Relaxed surfaces of La2SnTe (I41/amd)

Miller indices refer to the conventional cell with roughly a = 6.5 Å, c = 13.2 Å. A slab's termination, or an adsorbate's site, needn't be the most stable one. Unless it was free, the lattice is the bulk crystal's, which may come from another functional.

A (001) slab (8 La, 4 Sn and 4 Te atoms), relaxed in r2SCAN:
16
Lattice="6.5481 0 0 0 6.5481 0 0 0 25.6326" pbc="T T F"
Te 0 1.637 7.783
Sn 3.274 4.911 7.861
La 3.274 1.637 8.02
La 0 4.911 7.963
La 3.274 4.911 11.107
La 0 1.637 11.21
Sn 3.274 1.637 11.203
Te 0 4.911 11.174
Sn 0 1.637 14.429
La 3.274 1.637 14.422
La 0 4.911 14.526
Te 3.274 4.911 14.459
La 0 1.637 17.612
La 3.274 4.911 17.67
Te 3.274 1.637 17.85
Sn 0 4.911 17.771

A (100) slab (16 La, 8 Sn and 8 Te atoms), relaxed in r2SCAN:
32
Lattice="6.5481 0 0 0 13.1837 0 0 0 25.4622" pbc="T T F"
Te 1.637 4.954 7.698
Te 4.911 8.229 7.698
Sn 4.911 1.664 7.825
Sn 1.637 11.52 7.825
La 1.637 1.597 7.881
La 4.911 11.587 7.881
La 4.911 4.88 7.984
La 1.637 8.303 7.984
Te 1.637 1.647 11.108
La 4.911 1.705 11.076
La 1.637 4.991 11.072
Sn 4.911 4.955 11.12
Sn 1.637 8.229 11.12
La 4.911 8.193 11.072
La 1.637 11.479 11.076
Te 4.911 11.537 11.108
Sn 4.911 1.637 14.342
Sn 1.637 11.547 14.342
La 1.637 1.601 14.39
Te 1.637 4.945 14.355
La 4.911 4.887 14.386
Te 4.911 8.239 14.355
La 1.637 8.297 14.386
La 4.911 11.583 14.39
La 4.911 1.712 17.478
La 1.637 11.472 17.478
Sn 4.911 4.928 17.637
La 1.637 4.995 17.581
La 4.911 8.189 17.581
Sn 1.637 8.256 17.637
Te 1.637 1.638 17.764
Te 4.911 11.546 17.764

A (101) slab (12 La, 6 Sn and 6 Te atoms), relaxed in r2SCAN:
24
Lattice="6.5481 0 0 -3.2741 7.3602 0 0 0 31.7676" pbc="T T F"
Te 4.911 0.158 7.72
La 1.637 0.157 8.043
Sn 1.637 2.952 9.332
La 4.911 2.929 9.398
La 1.637 5.887 10.629
Sn -1.637 5.898 10.714
La 1.637 1.461 12.22
Te 4.911 1.501 12.25
Te 1.637 4.488 13.645
La -1.637 4.521 13.71
Sn 1.637 0.056 15.159
La 4.911 0.088 15.192
La 1.637 2.981 16.575
Sn 4.911 3.012 16.608
La -1.637 5.908 18.058
Te 1.637 5.941 18.123
Te 1.637 1.568 19.518
La 4.911 1.608 19.547
Sn -1.637 4.531 21.054
La 1.637 4.542 21.139
La 1.637 0.14 22.369
Sn 4.911 0.117 22.435
La 4.911 2.912 23.724
Te 1.637 2.911 24.048

A (105) slab (20 La, 10 Sn and 10 Te atoms), relaxed in r2SCAN:
40
Lattice="6.5481 0 0 -3.2741 17.6477 0 0 0 27.258" pbc="T T F"
Te 1.637 2.977 7.751
La 4.911 2.886 8.022
Sn -1.637 10.224 8.45
La 1.637 10.269 8.582
Sn 1.637 17.631 9.039
La 1.637 0.061 9.154
Te 1.637 7.325 9.623
La 4.911 7.407 9.799
Te -1.637 14.707 10.249
La 1.637 14.732 10.453
La 1.637 4.33 10.822
Sn 4.911 4.32 10.813
La -1.637 11.625 11.35
Sn 1.637 11.639 11.446
La 4.911 1.232 12.056
Te 1.637 1.281 12.134
La 1.637 8.614 12.773
Te 4.911 8.624 12.77
La -1.637 15.889 13.396
Sn 1.637 15.907 13.406
Sn 1.637 5.516 13.852
La 4.911 5.533 13.862
Te -1.637 12.799 14.488
La 1.637 12.809 14.485
Te 4.911 2.493 15.124
La 1.637 2.543 15.202
Sn 1.637 9.783 15.812
La -1.637 9.798 15.908
Sn -1.637 17.102 16.445
La 1.637 17.093 16.436
La 1.637 6.69 16.805
Te 4.911 6.715 17.009
La -1.637 14.016 17.459
Te 1.637 14.097 17.635
La 4.911 3.714 18.104
Sn 1.637 3.792 18.219
La 1.637 11.153 18.676
Sn -1.637 11.198 18.808
La 1.637 0.889 19.236
Te 4.911 0.797 19.507
